Relaxed surfaces of Bi3Ru3O11 (Pn-3)

Miller indices refer to the conventional cell with roughly a = 9.3 Å. A slab's termination, or an adsorbate's site, needn't be the most stable one. Unless it was free, the lattice is the bulk crystal's, which may come from another functional.

A (111) slab with O added as an adsorbate (24 Bi, 89 O and 24 Ru atoms, net moment 2.6 μB), relaxed in RPBE with the first 100 atoms held:
137
Lattice="13.3895 0 0 6.6829 11.6025 0 0 0 26.0403" pbc="T T F"
O 13.465 1.382 5.597
O 15.266 5.327 5.562
O 10.484 7.35 5.62
O 6.624 1.114 6.677
Bi 11.715 1.692 6.783
O 8.892 4.974 6.85
Bi 1.782 1.203 6.893
O 4.67 5.047 6.854
Ru 16.238 5.078 6.937
O 15.239 9.623 6.884
Ru 9.795 6.565 6.97
Bi 6.491 9.022 7.186
Ru 14.257 11.231 7.218
O 17.866 8.06 7.324
O 11.676 3.817 7.388
O 10.937 11.302 7.452
O 18.675 10.752 7.853
O 8.035 10.851 7.9
O 2.261 3.572 7.958
O 8.699 7.765 7.954
O 9.144 0.25 8.056
O 13.408 1.684 8.222
Bi 13.401 7.689 8.289
Ru 5.629 0.612 8.416
Ru 10.106 4.553 8.442
Ru 4.443 6.336 8.44
O 15.745 6.267 8.361
O 11.026 6.394 8.439
O 4.808 2.345 8.518
O 6.385 6.302 8.483
O 9.072 2.93 8.558
Bi 16.729 9.581 8.569
O 13.315 10.439 8.631
Bi 6.793 3.797 9.058
Bi 9.979 10.019 9.069
Bi 13.34 3.837 9.337
O 6.789 8.96 9.385
O 11.136 1.226 9.568
O 2.279 1.385 9.552
Bi 19.899 11.537 9.613
Ru 9.132 1.371 9.745
O 7.12 1.527 9.654
Ru 3.383 3.011 9.716
O 4.493 4.694 9.679
O 8.603 5.344 9.707
Ru 7.688 7.13 9.692
O 13.327 6.164 9.848
O 14.793 8.453 9.779
O 12.012 8.598 9.757
O 4.322 7.474 9.979
O 4.684 0.007 10.063
O 11.103 4.058 10.053
O 15.264 3.958 10.796
O 9.146 8.024 10.752
O 15.724 11.25 10.779
O 12.992 2.461 11.149
Ru 5.75 8.298 11.056
Bi 13.624 9.861 11.084
O 18.163 9.938 11.111
O 8.986 10.796 11.062
Ru 3.273 0.962 11.202
Ru 10.994 2.382 11.187
Bi 11.393 6.998 11.156
O 6.692 6.572 11.278
Bi 15.061 6.602 11.3
O 9.029 2.479 11.381
O 4.38 2.614 11.352
O 6.738 3.845 11.365
Bi 5.023 5.008 12.241
O 13.347 7.764 12.175
O 15.705 8.995 12.189
O 11.055 9.13 12.159
O 13.392 5.037 12.262
Ru 16.811 10.648 12.338
O 1.921 1.671 12.429
Bi 8.691 4.611 12.385
O 7.092 9.148 12.391
Ru 9.09 9.228 12.354
O 11.098 0.813 12.478
Bi 6.46 1.748 12.457
Ru 14.334 3.311 12.484
O 4.82 7.651 12.745
O 4.36 0.359 12.761
O 10.938 3.585 12.789
O 8.717 0 13.478
O 8.982 7.551 13.487
O 15.763 4.136 13.561
O 6.757 5.446 13.692
O 8.072 3.011 13.783
O 5.291 3.157 13.761
Ru 12.396 4.48 13.848
O 11.481 6.266 13.833
Ru 16.701 8.598 13.824
Ru 10.953 10.239 13.796
Bi 0.186 0.072 13.927
O 15.591 6.915 13.862
O 12.965 10.083 13.886
O 17.806 10.225 13.989
O 8.948 10.384 13.972
O 13.295 2.649 14.155
Bi 6.678 7.735 14.158
Bi 13.161 7.697 14.472
Bi 10.047 1.722 14.748
Bi 3.436 2.118 14.843
O 6.843 1.121 15.047
O 11.048 8.717 15.036
O 15.296 9.239 15.001
O 13.686 5.289 15.08
Ru 15.633 5.296 15.101
O 4.284 5.364 15.146
Ru 14.521 10.916 15.053
Ru 9.809 7.241 15.283
Bi 6.816 3.818 15.382
O 6.691 9.976 15.397
O 11.364 3.74 15.544
O 10.953 11.443 15.461
O 17.822 8.034 15.569
O 1.406 0.847 15.709
O 12.03 0.808 15.715
O 8.839 5.442 15.695
O 9.166 0.09 16.119
O 2.249 3.562 16.199
O 8.504 8.068 16.253
Bi 13.627 2.628 16.357
O 9.037 2.996 16.383
O 10.951 6.366 16.42
Ru 5.775 0.423 16.451
O 4.936 2.166 16.478
Ru 3.85 6.535 16.587
Ru 10.107 4.53 16.749
O 15.415 6.59 16.684
Bi 18.314 10.497 16.69
Bi 8.356 10.349 16.833
O 12.852 11.178 17.862
O 4.833 6.291 17.953
O 6.627 10.637 18.012
O 10.425 4.495 18.408

A (111) slab with Cl added as an adsorbate (24 Bi, 1 Cl, 88 O and 24 Ru atoms, net moment 1.3 μB), relaxed in RPBE with the first 100 atoms held:
137
Lattice="13.3895 0 0 6.6829 11.6025 0 0 0 26.0403" pbc="T T F"
O 13.465 1.382 5.597
O 15.266 5.327 5.562
O 10.484 7.35 5.62
O 6.624 1.114 6.677
Bi 11.715 1.692 6.783
O 8.892 4.974 6.85
Bi 1.782 1.203 6.893
O 4.67 5.047 6.854
Ru 16.238 5.078 6.937
O 15.239 9.623 6.884
Ru 9.795 6.565 6.97
Bi 6.491 9.022 7.186
Ru 14.257 11.231 7.218
O 17.866 8.06 7.324
O 11.676 3.817 7.388
O 10.937 11.302 7.452
O 18.675 10.752 7.853
O 8.035 10.851 7.9
O 2.261 3.572 7.958
O 8.699 7.765 7.954
O 9.144 0.25 8.056
O 13.408 1.684 8.222
Bi 13.401 7.689 8.289
Ru 5.629 0.612 8.416
Ru 10.106 4.553 8.442
Ru 4.443 6.336 8.44
O 15.745 6.267 8.361
O 11.026 6.394 8.439
O 4.808 2.345 8.518
O 6.385 6.302 8.483
O 9.072 2.93 8.558
Bi 16.729 9.581 8.569
O 13.315 10.439 8.631
Bi 6.793 3.797 9.058
Bi 9.979 10.019 9.069
Bi 13.34 3.837 9.337
O 6.789 8.96 9.385
O 11.136 1.226 9.568
O 2.279 1.385 9.552
Bi 19.899 11.537 9.613
Ru 9.132 1.371 9.745
O 7.12 1.527 9.654
Ru 3.383 3.011 9.716
O 4.493 4.694 9.679
O 8.603 5.344 9.707
Ru 7.688 7.13 9.692
O 13.327 6.164 9.848
O 14.793 8.453 9.779
O 12.012 8.598 9.757
O 4.322 7.474 9.979
O 4.684 0.007 10.063
O 11.103 4.058 10.053
O 15.264 3.958 10.796
O 9.146 8.024 10.752
O 15.724 11.25 10.779
O 12.992 2.461 11.149
Ru 5.75 8.298 11.056
Bi 13.624 9.861 11.084
O 18.163 9.938 11.111
O 8.986 10.796 11.062
Ru 3.273 0.962 11.202
Ru 10.994 2.382 11.187
Bi 11.393 6.998 11.156
O 6.692 6.572 11.278
Bi 15.061 6.602 11.3
O 9.029 2.479 11.381
O 4.38 2.614 11.352
O 6.738 3.845 11.365
Bi 5.023 5.008 12.241
O 13.347 7.764 12.175
O 15.705 8.995 12.189
O 11.055 9.13 12.159
O 13.392 5.037 12.262
Ru 16.811 10.648 12.338
O 1.921 1.671 12.429
Bi 8.691 4.611 12.385
O 7.092 9.148 12.391
Ru 9.09 9.228 12.354
O 11.098 0.813 12.478
Bi 6.46 1.748 12.457
Ru 14.334 3.311 12.484
O 4.82 7.651 12.745
O 4.36 0.359 12.761
O 10.938 3.585 12.789
O 8.717 0 13.478
O 8.982 7.551 13.487
O 15.763 4.136 13.561
O 6.757 5.446 13.692
O 8.072 3.011 13.783
O 5.291 3.157 13.761
Ru 12.396 4.48 13.848
O 11.481 6.266 13.833
Ru 16.701 8.598 13.824
Ru 10.953 10.239 13.796
Bi 0.186 0.072 13.927
O 15.591 6.915 13.862
O 12.965 10.083 13.886
O 17.806 10.225 13.989
O 8.948 10.384 13.972
O 13.295 2.649 14.155
Bi 6.762 7.761 14.222
Bi 10.064 1.578 14.479
Bi 13.336 7.828 14.497
O 6.711 1.096 14.882
Bi 3.427 2.045 14.944
O 13.702 5.307 15.047
O 11.003 8.692 14.973
O 15.26 9.273 14.996
O 9.092 5.244 15.097
Ru 15.639 5.26 15.105
Ru 9.986 7.077 15.104
Ru 14.389 11.019 15.132
O 4.336 5.329 15.187
Bi 6.628 3.843 15.304
O 6.697 9.926 15.332
O 10.944 11.402 15.437
O 11.398 3.857 15.588
O 17.808 8.03 15.575
O 1.424 0.836 15.683
O 12.05 0.763 15.656
O 9.086 0.335 16.091
O 8.465 7.825 16.143
O 2.228 3.548 16.209
Ru 5.788 0.329 16.442
Bi 13.626 2.561 16.363
O 4.972 2.17 16.483
Ru 10.309 5.056 16.563
Ru 3.839 6.533 16.592
O 11.213 6.645 16.688
O 15.407 6.557 16.678
Bi 8.508 10.044 16.724
Bi 18.429 10.445 16.721
O 13.487 10.37 16.757
O 9.619 4.277 17.912
O 6.774 10.414 17.947
O 4.809 6.317 17.974
Cl 11.248 11.439 18.428

A (111) slab with Cl added as an adsorbate (24 Bi, 1 Cl, 88 O and 24 Ru atoms, net moment 0.5 μB), relaxed in RPBE with the first 100 atoms held:
137
Lattice="13.3895 0 0 6.6829 11.6025 0 0 0 26.0403" pbc="T T F"
O 13.465 1.382 5.597
O 15.266 5.327 5.562
O 10.484 7.35 5.62
O 6.624 1.114 6.677
Bi 11.715 1.692 6.783
O 8.892 4.974 6.85
Bi 1.782 1.203 6.893
O 4.67 5.047 6.854
Ru 16.238 5.078 6.937
O 15.239 9.623 6.884
Ru 9.795 6.565 6.97
Bi 6.491 9.022 7.186
Ru 14.257 11.231 7.218
O 17.866 8.06 7.324
O 11.676 3.817 7.388
O 10.937 11.302 7.452
O 18.675 10.752 7.853
O 8.035 10.851 7.9
O 2.261 3.572 7.958
O 8.699 7.765 7.954
O 9.144 0.25 8.056
O 13.408 1.684 8.222
Bi 13.401 7.689 8.289
Ru 5.629 0.612 8.416
Ru 10.106 4.553 8.442
Ru 4.443 6.336 8.44
O 15.745 6.267 8.361
O 11.026 6.394 8.439
O 4.808 2.345 8.518
O 6.385 6.302 8.483
O 9.072 2.93 8.558
Bi 16.729 9.581 8.569
O 13.315 10.439 8.631
Bi 6.793 3.797 9.058
Bi 9.979 10.019 9.069
Bi 13.34 3.837 9.337
O 6.789 8.96 9.385
O 11.136 1.226 9.568
O 2.279 1.385 9.552
Bi 19.899 11.537 9.613
Ru 9.132 1.371 9.745
O 7.12 1.527 9.654
Ru 3.383 3.011 9.716
O 4.493 4.694 9.679
O 8.603 5.344 9.707
Ru 7.688 7.13 9.692
O 13.327 6.164 9.848
O 14.793 8.453 9.779
O 12.012 8.598 9.757
O 4.322 7.474 9.979
O 4.684 0.007 10.063
O 11.103 4.058 10.053
O 15.264 3.958 10.796
O 9.146 8.024 10.752
O 15.724 11.25 10.779
O 12.992 2.461 11.149
Ru 5.75 8.298 11.056
Bi 13.624 9.861 11.084
O 18.163 9.938 11.111
O 8.986 10.796 11.062
Ru 3.273 0.962 11.202
Ru 10.994 2.382 11.187
Bi 11.393 6.998 11.156
O 6.692 6.572 11.278
Bi 15.061 6.602 11.3
O 9.029 2.479 11.381
O 4.38 2.614 11.352
O 6.738 3.845 11.365
Bi 5.023 5.008 12.241
O 13.347 7.764 12.175
O 15.705 8.995 12.189
O 11.055 9.13 12.159
O 13.392 5.037 12.262
Ru 16.811 10.648 12.338
O 1.921 1.671 12.429
Bi 8.691 4.611 12.385
O 7.092 9.148 12.391
Ru 9.09 9.228 12.354
O 11.098 0.813 12.478
Bi 6.46 1.748 12.457
Ru 14.334 3.311 12.484
O 4.82 7.651 12.745
O 4.36 0.359 12.761
O 10.938 3.585 12.789
O 8.717 0 13.478
O 8.982 7.551 13.487
O 15.763 4.136 13.561
O 6.757 5.446 13.692
O 8.072 3.011 13.783
O 5.291 3.157 13.761
Ru 12.396 4.48 13.848
O 11.481 6.266 13.833
Ru 16.701 8.598 13.824
Ru 10.953 10.239 13.796
Bi 0.186 0.072 13.927
O 15.591 6.915 13.862
O 12.965 10.083 13.886
O 17.806 10.225 13.989
O 8.948 10.384 13.972
O 13.295 2.649 14.155
Bi 6.744 7.791 14.221
Bi 10.157 1.616 14.42
Bi 13.267 7.857 14.471
Bi 3.326 2.069 14.77
O 11.016 8.683 14.988
O 15.279 9.268 15.024
O 6.639 0.907 15.068
O 9.051 5.214 15.104
O 13.703 5.285 15.063
Ru 15.635 5.283 15.105
Ru 9.974 7.058 15.099
O 4.327 5.357 15.17
Ru 14.553 11.037 15.184
Bi 6.686 3.92 15.257
O 6.697 9.926 15.323
O 10.76 11.382 15.488
O 12.067 0.769 15.64
O 1.425 0.88 15.634
O 11.384 3.837 15.585
O 17.832 8.043 15.593
O 9.23 0.269 16.088
O 8.454 7.807 16.144
O 2.249 3.538 16.175
Bi 13.634 2.593 16.355
O 4.869 2.173 16.53
Ru 10.287 5.036 16.567
Ru 3.855 6.539 16.603
Ru 5.388 0.42 16.705
O 11.189 6.624 16.69
O 15.424 6.561 16.711
Bi 8.527 10.011 16.698
Bi 18.445 10.447 16.728
O 13.374 10.747 16.673
O 9.575 4.223 17.889
O 6.794 10.426 17.935
O 4.854 6.279 17.957
Cl 10.941 11.287 18.607

A (111) slab with Cl added as an adsorbate (24 Bi, 1 Cl, 88 O and 24 Ru atoms, net moment 1.9 μB), relaxed in RPBE with the first 100 atoms held:
137
Lattice="13.3895 0 0 6.6829 11.6025 0 0 0 26.0403" pbc="T T F"
O 13.465 1.382 5.597
O 15.266 5.327 5.562
O 10.484 7.35 5.62
O 6.624 1.114 6.677
Bi 11.715 1.692 6.783
O 8.892 4.974 6.85
Bi 1.782 1.203 6.893
O 4.67 5.047 6.854
Ru 16.238 5.078 6.937
O 15.239 9.623 6.884
Ru 9.795 6.565 6.97
Bi 6.491 9.022 7.186
Ru 14.257 11.231 7.218
O 17.866 8.06 7.324
O 11.676 3.817 7.388
O 10.937 11.302 7.452
O 18.675 10.752 7.853
O 8.035 10.851 7.9
O 2.261 3.572 7.958
O 8.699 7.765 7.954
O 9.144 0.25 8.056
O 13.408 1.684 8.222
Bi 13.401 7.689 8.289
Ru 5.629 0.612 8.416
Ru 10.106 4.553 8.442
Ru 4.443 6.336 8.44
O 15.745 6.267 8.361
O 11.026 6.394 8.439
O 4.808 2.345 8.518
O 6.385 6.302 8.483
O 9.072 2.93 8.558
Bi 16.729 9.581 8.569
O 13.315 10.439 8.631
Bi 6.793 3.797 9.058
Bi 9.979 10.019 9.069
Bi 13.34 3.837 9.337
O 6.789 8.96 9.385
O 11.136 1.226 9.568
O 2.279 1.385 9.552
Bi 19.899 11.537 9.613
Ru 9.132 1.371 9.745
O 7.12 1.527 9.654
Ru 3.383 3.011 9.716
O 4.493 4.694 9.679
O 8.603 5.344 9.707
Ru 7.688 7.13 9.692
O 13.327 6.164 9.848
O 14.793 8.453 9.779
O 12.012 8.598 9.757
O 4.322 7.474 9.979
O 4.684 0.007 10.063
O 11.103 4.058 10.053
O 15.264 3.958 10.796
O 9.146 8.024 10.752
O 15.724 11.25 10.779
O 12.992 2.461 11.149
Ru 5.75 8.298 11.056
Bi 13.624 9.861 11.084
O 18.163 9.938 11.111
O 8.986 10.796 11.062
Ru 3.273 0.962 11.202
Ru 10.994 2.382 11.187
Bi 11.393 6.998 11.156
O 6.692 6.572 11.278
Bi 15.061 6.602 11.3
O 9.029 2.479 11.381
O 4.38 2.614 11.352
O 6.738 3.845 11.365
Bi 5.023 5.008 12.241
O 13.347 7.764 12.175
O 15.705 8.995 12.189
O 11.055 9.13 12.159
O 13.392 5.037 12.262
Ru 16.811 10.648 12.338
O 1.921 1.671 12.429
Bi 8.691 4.611 12.385
O 7.092 9.148 12.391
Ru 9.09 9.228 12.354
O 11.098 0.813 12.478
Bi 6.46 1.748 12.457
Ru 14.334 3.311 12.484
O 4.82 7.651 12.745
O 4.36 0.359 12.761
O 10.938 3.585 12.789
O 8.717 0 13.478
O 8.982 7.551 13.487
O 15.763 4.136 13.561
O 6.757 5.446 13.692
O 8.072 3.011 13.783
O 5.291 3.157 13.761
Ru 12.396 4.48 13.848
O 11.481 6.266 13.833
Ru 16.701 8.598 13.824
Ru 10.953 10.239 13.796
Bi 0.186 0.072 13.927
O 15.591 6.915 13.862
O 12.965 10.083 13.886
O 17.806 10.225 13.989
O 8.948 10.384 13.972
O 13.295 2.649 14.155
Bi 6.751 7.738 14.199
Bi 10.115 1.568 14.479
Bi 13.287 7.795 14.498
Bi 3.319 2.04 14.803
O 13.695 5.322 15.045
O 10.985 8.696 14.976
O 15.291 9.244 14.957
O 9.103 5.241 15.088
Ru 15.633 5.271 15.106
Ru 9.978 7.07 15.108
O 4.324 5.34 15.182
Ru 14.509 10.948 15.151
Bi 6.631 3.84 15.319
O 6.683 9.919 15.313
O 6.975 1.203 15.481
O 10.947 11.515 15.49
O 12.055 0.751 15.628
O 11.397 3.844 15.585
O 17.809 8.032 15.577
O 1.406 0.842 15.685
O 9.294 0.115 16.074
O 2.204 3.544 16.187
O 8.422 7.792 16.155
O 4.856 2.317 16.348
Bi 13.616 2.567 16.365
Ru 5.643 0.564 16.628
Ru 10.307 5.045 16.567
Ru 3.839 6.529 16.604
O 11.204 6.641 16.694
O 15.404 6.566 16.681
Bi 8.381 9.95 16.749
Bi 18.316 10.402 16.65
Cl 13.432 9.886 17.099
O 9.635 4.267 17.925
O 6.652 10.268 17.945
O 4.8 6.311 17.99
O 5.527 0.603 18.32

A (100) slab (24 Bi, 88 O and 24 Ru atoms, net moment 1.3 μB), relaxed in r2SCAN with the first 74 atoms held:
136
Lattice="9.3117 0 0 0.0164 9.3117 0 0 0 33.7618" pbc="T T F"
O 0.939 6.94 11.891
O 3.731 7.06 11.897
Bi 4.631 0.025 12.233
Bi 9.295 4.681 12.233
O 5.547 2.301 12.569
O 8.34 2.421 12.575
O 2.328 2.348 13.07
O 2.37 9.002 13.146
O 2.272 5.014 13.175
Bi 5.738 5.773 13.293
Ru 2.324 7.018 13.285
Bi 8.21 8.278 13.332
O 7.924 6.061 13.603
O 6.015 7.966 13.605
O 4.293 0.942 14.508
O 6.95 0.865 14.539
O 0.325 3.757 14.492
O 0.304 0.971 14.599
Ru 2.309 1.08 14.55
Ru 5.683 2.346 14.553
Ru 8.233 2.361 14.558
Ru 2.308 3.631 14.565
O 4.291 3.734 14.629
O 6.976 3.845 14.58
O 0.824 6.993 14.575
O 3.803 7.034 14.554
O 6.006 6.057 15.51
O 7.917 7.972 15.518
Bi 8.208 5.77 15.806
Ru 2.305 7.018 15.835
Bi 5.7 8.244 15.799
O 2.245 9.001 15.938
O 2.281 2.374 16.049
O 2.375 5.034 15.961
O 8.356 2.291 16.542
O 5.57 2.399 16.557
Bi 9.279 0.033 16.889
Bi 4.631 4.689 16.889
O 3.692 6.979 17.22
O 0.906 7.086 17.236
O 6.981 7.004 17.729
O 7.018 0.377 17.839
O 6.888 4.343 17.816
Ru 6.957 2.36 17.942
Bi 3.563 1.134 17.979
Bi 1.054 3.608 17.972
O 1.346 1.405 18.26
O 3.256 3.32 18.267
O 4.971 5.643 19.149
O 5.46 2.343 19.223
O 8.439 2.384 19.202
O 2.286 5.533 19.197
Ru 6.954 5.747 19.213
Ru 1.029 7.017 19.219
Ru 3.58 7.031 19.225
Ru 6.953 8.297 19.227
O 8.958 8.406 19.178
O 2.312 8.512 19.238
O 8.937 5.62 19.286
O 4.97 8.436 19.269
O 3.247 1.411 20.172
O 1.338 3.316 20.175
Bi 1.053 1.1 20.446
Ru 6.938 2.359 20.493
Bi 3.524 3.605 20.484
O 6.893 0.376 20.632
O 6.99 4.364 20.602
O 6.935 7.03 20.708
O 0.922 6.956 21.202
O 3.715 7.077 21.208
Bi 4.615 0.041 21.545
Bi 9.279 4.697 21.545
O 5.531 2.317 21.881
O 8.324 2.438 21.887
O 5.52 2.163 7.123
O 8.513 2.196 7.161
Bi 9.18 0.009 7.702
O 1.03 7.07 8.046
Ru 6.961 2.398 8.183
O 7.09 0.375 8.369
O 6.953 4.243 8.398
Bi 3.963 1.265 8.593
O 7.023 7.029 8.607
Bi 0.827 3.487 8.685
O 1.231 1.286 8.785
O 3.136 3.223 8.771
Ru 6.946 5.509 9.742
O 5.626 2.277 9.75
O 8.223 2.39 9.805
O 4.976 5.625 9.794
Ru 0.997 6.956 9.841
O 8.972 8.508 9.785
O 2.342 5.511 9.923
O 8.95 5.479 9.929
Ru 6.928 8.428 9.862
O 4.987 8.492 9.947
Ru 3.648 6.974 10.002
O 2.314 8.416 9.979
O 3.335 1.396 10.772
O 1.29 3.227 10.786
Bi 3.494 3.686 10.873
Bi 1.233 0.946 11.071
O 6.961 6.97 11.123
Ru 6.971 2.347 11.277
O 6.973 4.315 11.337
O 6.917 0.357 11.384
Bi 5.714 5.919 22.24
O 2.289 2.322 22.425
O 2.259 5.013 22.465
O 2.365 9.009 22.46
Ru 2.277 7.023 22.562
O 7.799 5.851 23.026
O 6.015 7.926 22.994
Bi 8.349 8.374 23.116
Ru 8.338 2.282 23.748
O 4.312 0.958 23.757
Ru 5.684 2.345 23.784
O 0.292 3.809 23.766
O 3.825 6.991 23.828
Ru 2.337 1.1 23.941
Ru 2.28 3.622 23.904
O 0.776 7.011 23.946
O 6.948 0.844 24.001
O 0.308 0.961 23.96
O 4.339 3.777 24.086
O 7.131 3.397 24.739
Bi 8.195 5.538 25.062
Ru 2.41 7.124 25.053
O 7.803 7.783 25.09
Bi 5.618 8.149 25.105
O 5.964 5.939 25.248
O 2.36 8.986 25.192
O 2.355 5.099 25.256
O 2.308 2.434 25.384
Bi 4.322 4.815 26.101
O 3.711 6.908 26.444

A (100) slab (24 Bi, 88 O and 24 Ru atoms, net moment 7 μB), relaxed in r2SCAN with the first 68 atoms held:
136
Lattice="9.3117 0 0 0.0164 9.3117 0 0 0 32.5904" pbc="T T F"
O 0.939 6.94 11.891
O 3.731 7.06 11.897
Bi 4.631 0.025 12.233
Bi 9.295 4.681 12.233
O 5.547 2.301 12.569
O 8.34 2.421 12.575
O 2.328 2.348 13.07
O 2.37 9.002 13.146
O 2.272 5.014 13.175
Bi 5.738 5.773 13.293
Ru 2.324 7.018 13.285
Bi 8.21 8.278 13.332
O 7.924 6.061 13.603
O 6.015 7.966 13.605
O 4.293 0.942 14.508
O 6.95 0.865 14.539
O 0.325 3.757 14.492
O 0.304 0.971 14.599
Ru 2.309 1.08 14.55
Ru 5.683 2.346 14.553
Ru 8.233 2.361 14.558
Ru 2.308 3.631 14.565
O 4.291 3.734 14.629
O 6.976 3.845 14.58
O 0.824 6.993 14.575
O 3.803 7.034 14.554
O 6.006 6.057 15.51
O 7.917 7.972 15.518
Bi 8.208 5.77 15.806
Ru 2.305 7.018 15.835
Bi 5.7 8.244 15.799
O 2.245 9.001 15.938
O 2.281 2.374 16.049
O 2.375 5.034 15.961
O 8.356 2.291 16.542
O 5.57 2.399 16.557
Bi 9.279 0.033 16.889
Bi 4.631 4.689 16.889
O 3.692 6.979 17.22
O 0.906 7.086 17.236
O 6.981 7.004 17.729
O 7.018 0.377 17.839
O 6.888 4.343 17.816
Ru 6.957 2.36 17.942
Bi 3.563 1.134 17.979
Bi 1.054 3.608 17.972
O 1.346 1.405 18.26
O 3.256 3.32 18.267
O 4.971 5.643 19.149
O 5.46 2.343 19.223
O 8.439 2.384 19.202
O 2.286 5.533 19.197
Ru 6.954 5.747 19.213
Ru 1.029 7.017 19.219
Ru 3.58 7.031 19.225
Ru 6.953 8.297 19.227
O 8.958 8.406 19.178
O 2.312 8.512 19.238
O 8.937 5.62 19.286
O 4.97 8.436 19.269
O 3.247 1.411 20.172
O 1.338 3.316 20.175
Bi 1.053 1.1 20.446
Ru 6.938 2.359 20.493
Bi 3.524 3.605 20.484
O 6.893 0.376 20.632
O 6.99 4.364 20.602
O 6.935 7.03 20.708
O 8.494 2.259 7.184
O 5.439 2.427 7.183
Bi 9.193 0.016 7.746
Bi 4.729 4.691 7.748
O 3.683 6.942 8.036
O 0.964 7.051 8.038
Ru 6.963 2.349 8.275
O 7.095 0.368 8.376
O 6.835 4.323 8.365
O 6.983 6.995 8.418
Bi 3.976 1.189 8.699
Bi 0.632 3.518 8.708
O 1.275 1.354 8.785
O 3.345 3.341 8.783
O 5.627 2.25 9.781
O 8.303 2.443 9.779
O 4.972 5.553 9.789
Ru 6.998 5.742 9.849
Ru 1.038 6.968 9.839
Ru 3.601 7.035 9.838
O 8.977 8.451 9.793
O 2.356 5.508 9.943
O 8.978 5.542 9.941
Ru 6.947 8.264 9.859
O 2.289 8.499 9.94
O 4.976 8.454 9.937
O 3.31 1.446 10.772
O 1.305 3.249 10.782
Bi 1.209 0.953 11.077
Bi 3.406 3.728 11.099
O 6.908 0.359 11.305
Ru 6.959 2.354 11.294
O 6.998 4.343 11.28
O 6.972 7.006 11.358
O 0.842 6.961 21.217
O 3.758 7.064 21.208
Bi 9.241 4.789 21.461
Bi 4.696 9.27 21.47
O 5.495 2.293 21.905
O 8.367 2.425 21.905
O 2.245 5.074 22.451
Ru 2.31 7.02 22.523
O 2.346 8.96 22.458
O 2.301 2.37 22.625
Bi 5.519 5.84 22.882
Bi 8.44 8.228 22.907
O 7.878 6.001 22.997
O 6.054 8.059 23.001
Ru 8.388 2.316 23.762
Ru 5.509 2.424 23.769
O 3.817 7.018 23.845
O 0.332 0.89 23.894
O 4.287 0.936 23.884
O 0.311 3.785 23.904
O 4.258 3.846 23.885
O 0.799 7.023 23.857
Ru 2.299 0.944 24.007
Ru 2.295 3.789 24.011
O 7.007 3.661 24.233
O 6.893 1.089 24.255
O 5.994 6.127 25.01
O 7.937 7.926 25.02
Bi 8.093 5.645 25.061
Bi 5.836 8.403 25.065
Ru 2.316 7.024 25.213
O 2.313 2.362 25.286
O 2.258 5.183 25.262
O 2.362 8.865 25.261

A (110) slab (24 Bi, 88 O and 24 Ru atoms, net moment 2.7 μB), relaxed in r2SCAN with the first 52 atoms held:
136
Lattice="9.3117 0 0 0 13.1804 0 0 0 27.6304" pbc="T T F"
O 2.29 0.411 11.538
O 0.373 2.272 11.513
Ru 2.356 2.391 11.541
O 9.006 8.847 11.476
Ru 7.022 8.975 11.544
O 7.067 6.998 11.556
Bi 0.033 0 12.438
Ru 5.742 3.294 12.434
Ru 8.293 3.308 12.44
Bi 0.033 6.59 12.438
Ru 1.085 9.872 12.436
Ru 3.635 9.886 12.443
Ru 2.355 4.206 13.333
O 2.311 6.182 13.321
Ru 7.022 10.79 13.336
O 7.088 12.77 13.339
O 4.36 4.248 13.444
O 0.371 4.334 13.401
O 9.005 10.908 13.363
O 2.383 2.232 13.479
O 7.026 4.366 13.476
O 7.041 8.825 13.487
O 5.038 10.828 13.477
O 2.378 10.952 13.476
O 8.405 1.855 13.822
O 0.949 8.439 13.809
O 5.62 1.942 13.887
O 3.742 8.528 13.889
Bi 3.61 0 13.968
Bi 5.783 6.563 13.964
O 7.977 6.59 14.378
O 1.408 13.175 14.381
Ru 7.019 0.904 14.829
Ru 2.356 7.488 14.82
O 2.436 4.21 15.298
O 6.986 10.787 15.296
O 8.516 0.011 15.748
O 3.318 1.355 15.728
Bi 1.101 1.746 15.722
Bi 4.697 3.295 15.728
Bi 8.292 4.844 15.734
O 6.075 5.235 15.727
O 0.878 6.579 15.708
O 6.068 7.94 15.722
Bi 8.254 8.363 15.707
Bi 4.697 9.885 15.728
Bi 1.14 11.407 15.749
O 3.326 11.83 15.734
O 5.537 13.177 15.703
O 3.857 6.594 15.752
O 6.958 2.38 16.157
O 2.408 8.984 16.159
O 1.395 1.461 6.753
O 4.039 2.118 7.447
Bi 3.512 6.726 7.4
O 5.595 8.407 7.368
Bi 5.549 0.26 7.453
O 1.376 6.815 7.492
O 7.798 0.439 7.623
Ru 2.393 1.225 8.102
Ru 6.726 7.524 8.468
O 3.53 12.998 8.566
O 6.883 4.052 8.825
Bi 0.806 5.241 8.819
Bi 8.491 11.987 8.753
O 3.094 5.245 8.879
O 2.439 10.61 8.908
O 5.372 6.353 9.019
O 8.338 6.568 8.977
O 3.269 8.037 9.017
O 6.004 11.925 8.979
O 0.983 13.157 9.001
O 5.941 1.441 9.182
Bi 4.663 3.301 9.234
Bi 8.065 2.14 9.341
Bi 4.622 9.968 9.294
Bi 1.193 8.729 9.402
O 2.42 2.466 9.491
O 7.096 8.972 9.561
Ru 6.957 5.586 10.092
Ru 2.342 12.191 10.078
O 8.004 0.035 10.411
O 1.306 6.627 10.369
Bi 3.461 6.35 10.888
O 8.439 4.732 11.041
O 0.932 11.295 11.045
O 3.882 11.301 11.004
Bi 5.898 12.959 10.997
O 5.571 4.744 11.105
O 2.321 8.796 11.339
O 7.057 2.218 11.36
O 4.35 2.358 11.395
O 2.356 4.377 11.363
O 5.012 8.944 11.362
O 6.99 10.976 11.389
Ru 2.366 5.695 16.605
Ru 7.058 12.301 16.608
O 1.412 0.008 17.155
O 7.974 6.648 17.204
O 0.89 4.61 17.442
Bi 3.697 0.045 17.536
O 3.848 4.649 17.499
Bi 5.71 6.645 17.483
O 5.509 11.321 17.512
O 8.562 11.422 17.663
O 7.059 4.26 17.948
O 9.015 2.187 17.963
O 5.011 2.293 17.967
O 0.383 8.802 17.967
O 4.4 8.871 17.985
O 7.056 0.359 18.089
Ru 7.021 2.284 18.138
O 2.366 6.943 18.082
Ru 2.386 8.787 18.091
O 6.996 9.054 18.133
O 2.421 10.808 18.087
O 2.38 2.279 18.504
Ru 0.967 3.474 18.862
Bi 0.032 13.127 18.929
Ru 3.875 3.535 19.035
Ru 5.556 10.138 18.98
Ru 8.508 9.894 19.099
Bi 9.106 6.761 19.242
Ru 7.124 4.048 19.832
O 2.391 4.357 19.825
O 2.242 12.876 19.802
O 2.345 9.111 19.936
O 7.024 10.796 19.901
O 7.056 2.123 20.044
O 5.224 4.175 20.038
O 7.301 5.92 20.043
O 0.429 11.04 19.99
O 4.29 10.965 20.02
Ru 2.395 11.055 19.99
O 9.07 3.902 20.129
O 8.565 8.5 20.319
